Relaxed surfaces of KFeS2 (C2/c)

Miller indices refer to the conventional cell with roughly a = 10.4 Å, b = 10.4 Å, c = 14.8 Å, beta = 100.1°. A slab's termination, or an adsorbate's site, needn't be the most stable one. Unless it was free, the lattice is the bulk crystal's, which may come from another functional.

A (10-1) slab (32 Fe, 32 K and 64 S atoms), relaxed in r2SCAN:
128
Lattice="10.3977 0 0 0 16.4882 0 0 0 33.8234" pbc="T T F"
S 3.676 1.792 7.713
S 1.523 10.036 7.713
S 2.038 6.316 8.846
S 3.16 14.56 8.846
K 1.295 3.45 8.87
K 3.904 11.695 8.87
Fe 2.946 0.29 9.115
K 7.758 6.483 9.134
Fe 2.253 8.534 9.115
K 7.839 14.727 9.134
S 6.317 3.798 9.287
S 9.279 12.042 9.287
Fe 4.834 2.29 9.533
Fe 0.365 10.534 9.533
S 0.823 0.54 9.898
S 4.376 8.784 9.898
S 5.647 0.294 10.094
S 9.949 8.538 10.094
Fe 0.77 6.758 10.677
Fe 4.429 15.002 10.677
K 8.495 2.128 11.031
K 7.102 10.372 11.031
S 9.867 5.03 11.192
K 4.589 5.689 11.188
S 5.73 13.274 11.192
K 0.61 13.933 11.188
S 3.367 2.712 11.339
S 1.831 10.956 11.339
Fe 1.941 0.979 11.8
Fe 3.258 9.223 11.8
S 7.216 7.358 12.284
S 8.38 15.602 12.284
S 2.047 7.427 12.385
S 3.152 15.671 12.385
Fe 8.5 5.612 12.892
Fe 7.097 13.856 12.892
K 5.802 0.979 13.282
K 9.795 9.224 13.282
S 7.26 3.779 13.437
S 8.337 12.023 13.437
S 0.56 1.447 13.481
S 4.639 9.691 13.481
K 2.049 4.392 13.695
K 3.149 12.636 13.695
Fe 5.928 7.936 14.042
Fe 9.669 16.18 14.042
S 4.641 6.197 14.583
S 9.774 6.203 14.628
S 0.558 14.441 14.583
S 5.823 14.447 14.628
Fe 5.908 4.445 15.151
Fe 9.689 12.69 15.151
K 1.96 7.974 15.603
K 3.239 16.218 15.603
S 4.574 2.73 15.715
S 0.624 10.974 15.715
S 8.406 0.328 15.846
S 7.19 8.572 15.846
K 9.768 3.191 15.952
K 5.828 11.435 15.952
Fe 8.468 6.746 16.359
Fe 7.128 14.99 16.359
S 1.978 4.965 16.916
S 7.177 5.006 16.907
S 3.221 13.209 16.916
S 8.42 13.25 16.907
Fe 3.269 3.224 17.464
Fe 1.929 11.469 17.464
K 4.57 6.78 17.872
K 0.629 15.024 17.872
S 1.991 1.399 17.978
S 3.207 9.643 17.978
S 9.773 7.241 18.108
S 5.823 15.485 18.108
K 7.159 1.997 18.22
K 8.438 10.241 18.22
Fe 0.709 5.525 18.672
Fe 4.49 13.769 18.672
S 4.575 3.768 19.195
S 9.839 3.774 19.24
S 0.624 12.012 19.195
S 5.757 12.018 19.24
Fe 0.729 2.035 19.781
Fe 4.47 10.279 19.781
K 7.248 5.579 20.128
K 8.348 13.823 20.128
S 9.838 0.28 20.342
S 5.759 8.524 20.342
S 2.061 6.192 20.386
S 3.138 14.436 20.386
K 4.596 0.747 20.541
K 0.603 8.991 20.541
Fe 3.301 4.359 20.931
Fe 1.898 12.603 20.931
S 7.246 2.544 21.439
S 8.351 10.788 21.439
S 2.018 2.613 21.54
S 3.181 10.857 21.54
Fe 8.457 0.748 22.023
Fe 7.14 8.992 22.023
S 8.566 7.259 22.484
S 7.03 15.503 22.484
K 9.788 4.282 22.635
S 4.668 4.941 22.631
K 5.809 12.526 22.635
S 0.531 13.185 22.631
K 3.296 7.843 22.793
K 1.903 16.087 22.793
Fe 5.969 3.213 23.147
Fe 9.627 11.457 23.147
S 4.75 1.433 23.729
S 0.448 9.677 23.729
S 9.575 1.186 23.925
S 6.022 9.43 23.925
Fe 10.033 7.681 24.29
Fe 5.563 15.925 24.29
S 1.119 6.173 24.537
S 4.08 14.417 24.537
Fe 7.452 1.437 24.709
K 2.559 3.488 24.69
Fe 8.144 9.681 24.709
K 2.64 11.732 24.69
S 7.237 3.655 24.977
K 6.494 6.52 24.953
S 8.359 11.899 24.977
K 9.103 14.764 24.953
S 8.875 8.179 26.11
S 6.722 16.423 26.11

A (111) slab (32 Fe, 32 K and 64 S atoms), relaxed in r2SCAN:
128
Lattice="14.7021 0 0 5.5232 17.1827 0 0 0 27.014" pbc="T T F"
S 5.474 8.048 8.424
S 12.825 8.048 8.424
S 3.701 11.388 8.53
S 7.368 11.412 8.511
S 11.052 11.388 8.53
S 14.719 11.412 8.511
K 5.712 4.855 8.608
K 13.063 4.855 8.608
K 9.217 8.579 8.614
K 16.568 8.579 8.614
K 5.51 13.975 8.646
K 9.232 13.954 8.627
K 12.861 13.975 8.646
K 16.584 13.954 8.627
Fe 5.545 10.209 8.985
Fe 12.896 10.209 8.985
S 9.034 5.393 9.083
S 16.385 5.393 9.083
S 7.386 2.216 9.304
S 14.737 2.216 9.304
S 3.664 2.284 9.338
S 11.015 2.284 9.338
S 7.384 16.135 9.611
S 14.736 16.135 9.611
S 11.038 16.271 9.666
S 18.389 16.271 9.666
Fe 1.83 3.401 9.903
Fe 9.181 3.401 9.903
Fe 7.391 0.22 10.21
Fe 14.742 0.22 10.21
Fe 3.663 0.253 10.209
Fe 11.014 0.253 10.209
Fe 5.484 8.171 10.696
Fe 12.835 8.171 10.696
Fe 7.369 11.489 10.76
Fe 11.019 11.464 10.775
Fe 14.72 11.489 10.76
Fe 18.37 11.464 10.775
S 3.703 9.354 11.427
S 7.277 9.371 11.371
S 11.054 9.354 11.427
S 14.628 9.371 11.371
S 9.199 12.504 11.543
S 16.55 12.504 11.543
S 5.514 12.578 11.584
S 12.865 12.578 11.584
S 5.503 6.202 11.677
S 12.854 6.202 11.677
K 5.55 3.025 11.883
K 12.901 3.025 11.883
K 9.166 6.673 11.935
K 16.517 6.673 11.935
S 1.833 3.577 12.21
S 9.184 3.577 12.21
S 3.676 0.404 12.46
S 7.381 0.384 12.466
S 11.027 0.404 12.46
S 14.732 0.384 12.466
K 7.37 14.92 12.881
K 11.048 14.948 12.881
K 14.721 14.92 12.881
K 18.399 14.948 12.881
Fe 1.849 1.505 13.1
Fe 9.2 1.505 13.1
Fe 5.507 6.351 13.914
Fe 12.858 6.351 13.914
K 5.509 10.119 14.133
K 9.182 10.091 14.133
K 12.86 10.119 14.133
K 16.533 10.091 14.133
S 7.326 7.472 14.548
S 14.677 7.472 14.548
S 3.68 7.452 14.554
S 11.031 7.452 14.554
S 5.523 4.279 14.804
S 12.874 4.279 14.804
K 5.541 1.184 15.079
K 12.892 1.184 15.079
K 1.805 4.832 15.131
K 9.157 4.832 15.131
S 1.853 1.654 15.337
S 9.204 1.654 15.337
S 7.365 12.461 15.43
S 14.716 12.461 15.43
S 11.031 12.535 15.471
S 18.382 12.535 15.471
S 5.602 15.669 15.643
S 9.176 15.686 15.587
S 12.953 15.669 15.643
S 16.527 15.686 15.587
Fe 9.211 13.575 16.239
Fe 16.562 13.575 16.239
Fe 5.511 13.55 16.254
Fe 12.862 13.55 16.254
Fe 7.395 16.868 16.318
Fe 14.746 16.868 16.318
Fe 3.693 7.603 16.805
Fe 7.316 7.636 16.804
Fe 11.044 7.603 16.805
Fe 14.667 7.636 16.804
Fe 5.526 4.456 17.111
Fe 12.877 4.456 17.111
S 9.192 8.768 17.348
S 16.543 8.768 17.348
S 5.495 8.904 17.403
S 12.846 8.904 17.403
S 3.692 5.572 17.676
S 7.321 5.641 17.71
S 11.043 5.572 17.676
S 14.672 5.641 17.71
S 5.673 2.464 17.931
S 13.024 2.464 17.931
Fe 7.334 14.83 18.029
Fe 14.685 14.83 18.029
K 1.644 3.002 18.406
K 8.995 3.002 18.406
K 3.647 11.085 18.387
K 7.369 11.064 18.368
K 10.998 11.085 18.387
K 14.72 11.064 18.368
K 11.013 16.46 18.4
K 18.364 16.46 18.4
S 5.511 13.627 18.503
S 12.862 13.627 18.503
S 9.178 13.651 18.484
S 16.529 13.651 18.484
S 7.405 16.991 18.59
S 14.756 16.991 18.59

A (111) slab (32 Fe, 32 K and 64 S atoms), relaxed in r2SCAN:
128
Lattice="14.7021 0 0 5.5232 17.1827 0 0 0 27.014" pbc="T T F"
S 5.497 8.023 8.458
S 12.848 8.023 8.458
S 7.375 11.429 8.478
S 11.001 11.414 8.477
S 14.726 11.429 8.478
S 18.352 11.414 8.477
K 5.691 4.877 8.616
K 13.042 4.877 8.616
Fe 5.517 10.236 8.589
Fe 12.868 10.236 8.589
K 5.496 13.981 8.64
K 9.217 13.974 8.598
K 12.847 13.981 8.64
K 16.568 13.974 8.598
K 9.185 8.607 8.67
K 16.537 8.607 8.67
S 9.037 5.407 9.112
S 16.388 5.407 9.112
S 3.645 2.308 9.323
S 7.389 2.25 9.29
S 10.996 2.308 9.323
S 14.74 2.25 9.29
S 7.371 16.157 9.58
S 14.722 16.157 9.58
S 11.03 16.317 9.613
S 18.381 16.317 9.613
Fe 1.825 3.418 9.913
Fe 9.176 3.418 9.913
Fe 7.385 0.241 10.19
Fe 14.736 0.241 10.19
Fe 3.648 0.267 10.19
Fe 10.999 0.267 10.19
Fe 5.509 8.27 10.744
Fe 12.86 8.27 10.744
Fe 11.025 11.449 10.741
Fe 18.376 11.449 10.741
Fe 7.352 11.461 10.741
Fe 14.703 11.461 10.741
S 3.684 9.361 11.474
S 7.335 9.369 11.461
S 11.035 9.361 11.474
S 14.686 9.369 11.461
S 9.194 12.501 11.495
S 16.545 12.501 11.495
S 5.507 12.589 11.549
S 12.858 12.589 11.549
S 5.511 6.255 11.671
S 12.862 6.255 11.671
K 5.532 3.052 11.874
K 12.883 3.052 11.874
K 9.188 6.689 11.968
K 16.539 6.689 11.968
S 1.841 3.583 12.216
S 9.192 3.583 12.216
S 3.664 0.404 12.433
S 7.372 0.395 12.436
S 11.015 0.404 12.433
S 14.723 0.395 12.436
K 7.362 14.902 12.868
K 11.04 14.938 12.864
K 14.713 14.902 12.868
K 18.391 14.938 12.864
Fe 1.842 1.499 13.101
Fe 9.193 1.499 13.101
Fe 5.514 6.357 13.913
Fe 12.865 6.357 13.913
K 5.517 10.137 14.146
K 12.868 10.137 14.146
K 9.191 10.101 14.15
K 16.542 10.101 14.15
S 3.692 7.452 14.581
S 7.335 7.461 14.578
S 11.043 7.452 14.581
S 14.686 7.461 14.578
S 5.515 4.274 14.798
S 12.866 4.274 14.798
K 5.519 1.168 15.046
K 12.87 1.168 15.046
K 1.824 4.805 15.14
K 9.175 4.805 15.14
S 1.845 1.601 15.343
S 9.196 1.601 15.343
S 7.372 12.45 15.465
S 14.723 12.45 15.465
S 11.036 12.538 15.519
S 18.388 12.538 15.519
S 9.196 15.678 15.54
S 16.547 15.678 15.54
S 5.544 15.67 15.553
S 12.895 15.67 15.553
Fe 5.527 13.578 16.273
Fe 9.205 13.59 16.273
Fe 12.878 13.578 16.273
Fe 16.556 13.59 16.273
Fe 7.37 16.769 16.27
Fe 14.721 16.769 16.27
Fe 3.708 7.59 16.825
Fe 7.322 7.615 16.824
Fe 11.059 7.59 16.825
Fe 14.673 7.615 16.824
Fe 5.531 4.439 17.101
Fe 12.882 4.439 17.101
S 9.201 8.722 17.401
S 16.552 8.722 17.401
S 5.508 8.882 17.434
S 12.859 8.882 17.434
S 3.711 5.549 17.691
S 11.062 5.549 17.691
S 7.318 5.606 17.724
S 14.669 5.606 17.724
S 5.67 2.449 17.902
S 13.021 2.449 17.902
K 11.045 16.432 18.344
K 18.396 16.432 18.344
K 1.665 2.979 18.398
K 9.016 2.979 18.398
K 3.662 11.065 18.416
K 7.383 11.058 18.374
K 11.013 11.065 18.416
K 14.734 11.058 18.374
Fe 7.362 14.803 18.425
Fe 14.713 14.803 18.425
S 5.504 13.61 18.536
S 9.229 13.625 18.537
S 12.855 13.61 18.536
S 16.58 13.625 18.537
S 7.383 17.016 18.556
S 14.734 17.016 18.556

A (100) slab (32 Fe, 32 K and 64 S atoms), relaxed in r2SCAN:
128
Lattice="10.3977 0 0 0 14.7526 0 0 0 36.7361" pbc="T T F"
K 1.404 4.683 7.865
K 8.992 12.059 7.865
S 3.075 2.066 7.965
S 7.321 9.442 7.965
S 10.109 7.043 8.765
S 0.287 14.419 8.765
Fe 1.64 1.17 9.444
Fe 8.756 8.546 9.444
Fe 3.843 2.68 9.913
Fe 6.554 10.057 9.913
S 3.354 5.01 10.252
S 7.042 12.387 10.252
K 8.639 4.968 10.55
K 1.758 12.344 10.55
S 0.553 2.781 10.602
S 9.843 10.157 10.602
S 5.926 2.683 10.692
S 4.47 10.06 10.693
K 8.301 0.549 10.821
K 2.095 7.925 10.821
S 3.25 0.476 11.03
S 7.146 7.853 11.03
Fe 1.904 4.192 11.747
Fe 8.492 11.569 11.747
Fe 4.661 1.731 12.304
Fe 5.735 9.107 12.304
K 5.751 5.233 12.747
K 4.645 12.61 12.747
S 0.659 5.721 12.806
S 9.737 13.098 12.806
S 3.226 3.16 13.265
S 8.418 3.236 13.27
S 7.17 10.537 13.265
S 1.978 10.612 13.27
K 0.557 1.23 13.569
K 9.839 8.606 13.569
S 5.869 0.637 13.788
S 4.527 8.013 13.788
Fe 9.724 4.727 14.315
Fe 0.672 12.103 14.315
Fe 7.162 2.182 14.785
Fe 3.234 9.558 14.785
S 8.444 6.337 15.316
S 1.953 13.714 15.315
K 3.23 5.623 15.473
K 7.166 13 15.473
S 0.613 3.677 15.81
S 5.858 3.695 15.788
S 4.538 11.071 15.788
S 9.783 11.053 15.81
K 3.215 1.702 16.194
K 7.181 9.079 16.194
S 8.441 1.039 16.293
S 1.955 8.415 16.293
Fe 7.155 5.194 16.824
Fe 3.241 12.57 16.824
Fe 9.729 2.632 17.311
Fe 0.667 10.008 17.311
S 5.847 6.651 17.909
S 4.55 14.027 17.909
K 0.641 6.136 18.031
K 9.755 13.513 18.031
S 8.437 4.145 18.331
S 1.959 11.522 18.331
S 3.238 4.143 18.405
S 7.158 11.519 18.405
K 5.84 2.152 18.705
K 4.556 9.528 18.705
S 0.648 1.638 18.827
S 9.748 9.014 18.827
Fe 4.53 5.656 19.425
Fe 5.866 13.033 19.425
Fe 1.956 3.094 19.912
Fe 8.44 10.471 19.912
S 3.242 7.25 20.443
S 7.154 14.626 20.443
K 8.414 6.586 20.542
K 1.982 13.962 20.542
S 0.659 4.594 20.948
S 5.812 4.611 20.926
S 4.584 11.988 20.926
S 9.737 11.97 20.948
K 8.429 2.665 21.263
K 1.967 10.041 21.263
S 3.245 1.951 21.42
S 7.152 9.327 21.421
Fe 1.963 6.106 21.951
Fe 8.433 13.483 21.951
Fe 4.525 3.561 22.421
Fe 5.871 10.938 22.422
S 9.726 0.275 22.948
S 0.67 7.651 22.948
K 5.756 7.059 23.168
K 4.64 14.435 23.168
S 3.219 5.052 23.466
S 8.424 5.128 23.471
S 7.177 12.429 23.466
S 1.972 12.504 23.471
S 5.858 2.567 23.93
S 4.538 9.943 23.93
K 0.552 3.055 23.989
K 9.844 10.431 23.989
Fe 9.86 6.558 24.432
Fe 0.536 13.934 24.432
Fe 7.103 4.096 24.989
Fe 3.293 11.472 24.989
S 1.947 0.436 25.706
S 8.449 7.812 25.706
K 7.294 0.363 25.915
K 3.102 7.739 25.915
S 0.727 5.605 26.044
S 9.669 12.981 26.043
S 5.752 5.507 26.134
S 4.644 12.884 26.134
K 3.44 3.32 26.186
K 6.956 10.697 26.186
S 8.553 3.278 26.484
S 1.843 10.654 26.484
Fe 9.041 5.608 26.823
Fe 1.355 12.984 26.823
Fe 6.839 7.118 27.292
Fe 3.557 14.495 27.292
S 4.91 1.246 27.971
S 5.486 8.622 27.971
S 8.274 6.222 28.771
S 2.122 13.599 28.771
K 6.603 3.606 28.871
K 3.793 10.982 28.871

A (11-2) slab (32 Fe, 32 K and 64 S atoms), relaxed in r2SCAN with the first 32 atoms held:
128
Lattice="14.7021 0 0 -1.8352 19.4063 0 0 0 27.5643" pbc="T T F"
S 0.008 14.07 11.786
S 7.359 14.07 11.786
Fe 1.833 1.309 13.282
Fe 9.184 1.309 13.282
K 1.83 6.691 13.413
K 9.181 6.691 13.413
S -0.019 9.419 13.422
S 3.687 9.413 13.428
S 7.332 9.419 13.422
S 11.038 9.413 13.428
K 1.842 12.147 13.49
K 9.193 12.147 13.49
K 5.504 12.163 13.474
K 12.855 12.163 13.474
S 1.829 3.555 13.714
S 9.18 3.555 13.714
S 5.517 6.196 13.851
S 12.868 6.196 13.851
S 0.014 0.332 14.143
S 3.659 0.338 14.136
S 7.365 0.332 14.143
S 11.01 0.338 14.136
K 0.007 16.995 14.09
K 3.668 17.011 14.074
K 7.358 16.995 14.09
K 11.019 17.011 14.074
K 5.516 3.06 14.152
K 12.867 3.06 14.152
Fe 5.513 8.442 14.283
Fe 12.864 8.442 14.283
S 5.503 15.088 15.778
S 12.854 15.088 15.778
S -0.005 18.235 8.115
S 7.346 18.235 8.115
K 3.693 17.421 8.428
K 11.044 17.421 8.428
S 1.819 14.891 8.655
S 5.533 14.864 8.652
S 9.17 14.891 8.655
S 12.884 14.864 8.652
Fe -0.008 16.167 8.961
Fe 7.343 16.167 8.961
K 0.024 12.323 9.092
K 7.375 12.323 9.092
K 3.657 12.381 9.159
K 11.008 12.381 9.159
S 5.509 10.287 10.345
S 12.86 10.287 10.345
S 1.852 10.152 10.419
S 9.203 10.152 10.419
Fe 0.012 18.387 10.363
Fe 7.363 18.387 10.363
K 1.678 4.292 10.542
K 9.029 4.292 10.542
S -0.022 7.013 10.721
S 7.329 7.013 10.721
S 3.735 6.967 10.79
S 11.086 6.967 10.79
Fe 1.842 15.144 10.892
Fe 5.514 15.124 10.889
Fe 9.193 15.144 10.892
Fe 12.865 15.124 10.889
S 1.841 1.092 11.059
S 9.192 1.092 11.059
S 5.727 3.893 11.135
S 13.078 3.893 11.135
Fe 3.705 9.147 11.197
Fe 11.056 9.147 11.197
Fe -0.025 9.161 11.182
Fe 7.326 9.161 11.182
S 5.565 17.313 11.249
S 12.916 17.313 11.249
S 1.813 17.332 11.262
S 9.164 17.332 11.262
K 5.545 0.731 11.465
K 12.896 0.731 11.465
Fe 5.548 5.985 11.57
Fe 12.899 5.985 11.57
S 3.673 14.243 11.809
S 11.024 14.243 11.809
S 1.838 14.914 15.756
S 9.189 14.914 15.756
Fe 1.798 3.766 15.994
Fe 9.15 3.766 15.994
K 1.801 9.02 16.099
K 9.152 9.02 16.099
S -0.054 11.844 16.315
S 3.698 11.825 16.302
S 7.297 11.844 16.315
S 11.049 11.825 16.302
Fe 0.02 0.59 16.382
Fe 3.641 0.604 16.368
Fe 7.371 0.59 16.382
Fe 10.992 0.604 16.368
S 1.619 5.858 16.429
S 8.97 5.858 16.429
S 5.506 8.659 16.505
S 12.857 8.659 16.505
Fe -0.003 14.033 16.676
Fe 3.669 14.013 16.672
Fe 7.348 14.033 16.676
Fe 11.02 14.013 16.672
S 0.017 2.738 16.844
S 7.368 2.738 16.844
S 3.611 2.784 16.774
S 10.962 2.784 16.774
K 5.668 5.459 17.022
K 13.019 5.459 17.022
S 3.659 19.005 17.146
S 11.01 19.005 17.146
Fe 5.499 10.77 17.202
Fe 12.85 10.77 17.202
S 0.002 18.87 17.219
S 7.353 18.87 17.219
K 1.854 16.776 18.405
K 9.205 16.776 18.405
K 5.487 16.834 18.473
K 12.838 16.834 18.473
Fe 5.519 12.991 18.604
Fe 12.87 12.991 18.604
S -0.022 14.293 18.912
S 3.692 14.267 18.91
S 7.329 14.293 18.912
S 11.043 14.267 18.91
K 1.818 11.736 19.136
K 9.169 11.736 19.136
S 5.516 10.923 19.449
S 12.867 10.923 19.449

A (11-2) slab (32 Fe, 32 K and 64 S atoms), relaxed in r2SCAN with the first 32 atoms held:
128
Lattice="14.7021 0 0 -1.8352 19.4063 0 0 0 27.5643" pbc="T T F"
S 0.008 14.07 11.786
S 7.359 14.07 11.786
Fe 1.833 1.309 13.282
Fe 9.184 1.309 13.282
K 1.83 6.691 13.413
K 9.181 6.691 13.413
S -0.019 9.419 13.422
S 3.687 9.413 13.428
S 7.332 9.419 13.422
S 11.038 9.413 13.428
K 1.842 12.147 13.49
K 9.193 12.147 13.49
K 5.504 12.163 13.474
K 12.855 12.163 13.474
S 1.829 3.555 13.714
S 9.18 3.555 13.714
S 5.517 6.196 13.851
S 12.868 6.196 13.851
S 0.014 0.332 14.143
S 3.659 0.338 14.136
S 7.365 0.332 14.143
S 11.01 0.338 14.136
K 0.007 16.995 14.09
K 3.668 17.011 14.074
K 7.358 16.995 14.09
K 11.019 17.011 14.074
K 5.516 3.06 14.152
K 12.867 3.06 14.152
Fe 5.513 8.442 14.283
Fe 12.864 8.442 14.283
S 5.503 15.088 15.778
S 12.854 15.088 15.778
S -0.029 18.238 8.14
S 7.322 18.238 8.14
Fe -0.003 16.047 8.492
Fe 7.348 16.047 8.492
K 3.699 17.42 8.469
K 11.05 17.42 8.469
S 1.854 14.838 8.611
S 5.507 14.815 8.622
S 9.205 14.838 8.611
S 12.858 14.815 8.622
K 0.028 12.298 9.115
K 3.656 12.335 9.146
K 7.379 12.298 9.115
K 11.007 12.335 9.146
S 5.508 10.262 10.347
S 12.859 10.262 10.347
S 1.851 10.101 10.404
S 9.202 10.101 10.404
Fe -0.005 18.309 10.422
Fe 7.346 18.309 10.422
K 1.679 4.252 10.552
K 9.03 4.252 10.552
S -0.031 6.987 10.716
S 7.32 6.987 10.716
S 3.736 6.941 10.775
S 11.087 6.941 10.775
Fe 5.533 15.142 10.865
Fe 12.884 15.142 10.865
Fe 1.821 15.155 10.858
Fe 9.172 15.155 10.858
S 1.835 1.032 11.059
S 9.186 1.032 11.059
S 5.707 3.87 11.119
S 13.058 3.87 11.119
Fe -0.029 9.139 11.189
Fe 3.71 9.122 11.202
Fe 7.323 9.139 11.189
Fe 11.061 9.122 11.202
S 1.837 17.335 11.296
S 5.52 17.322 11.31
S 9.188 17.335 11.296
S 12.871 17.322 11.31
K 5.531 0.717 11.467
K 12.882 0.717 11.467
Fe 5.543 5.962 11.564
Fe 12.894 5.962 11.564
S 3.671 14.244 11.753
S 11.022 14.244 11.753
S 1.84 14.913 15.811
S 9.191 14.913 15.811
Fe 1.803 3.789 16
Fe 9.154 3.789 16
K 1.815 9.034 16.098
K 9.166 9.034 16.098
S -0.009 11.836 16.254
S 3.674 11.822 16.268
S 7.342 11.836 16.254
S 11.025 11.822 16.268
Fe 0.024 0.613 16.375
Fe 3.636 0.63 16.363
Fe 7.375 0.613 16.375
Fe 10.987 0.63 16.363
S 1.639 5.881 16.445
S 8.99 5.881 16.445
S 5.511 8.719 16.505
S 12.862 8.719 16.505
Fe -0.022 14.015 16.699
Fe 3.69 14.002 16.707
Fe 7.329 14.015 16.699
Fe 11.041 14.002 16.707
S 0.026 2.764 16.849
S 3.61 2.81 16.79
S 7.377 2.764 16.849
S 10.961 2.81 16.79
K 5.667 5.499 17.012
K 13.018 5.499 17.012
Fe 5.516 10.848 17.142
Fe 12.867 10.848 17.142
S 0.003 18.895 17.218
S 7.354 18.895 17.218
S 3.66 19.057 17.16
S 11.011 19.057 17.16
K 1.855 16.822 18.418
K 9.206 16.822 18.418
K 5.483 16.859 18.449
K 12.834 16.859 18.449
S 0.004 14.342 18.943
S 7.355 14.342 18.943
S 3.657 14.32 18.953
S 11.008 14.32 18.953
K 1.811 11.738 19.095
K 9.162 11.738 19.095
Fe 5.513 13.11 19.072
Fe 12.864 13.11 19.072
S 5.54 10.919 19.424
S 12.891 10.919 19.424
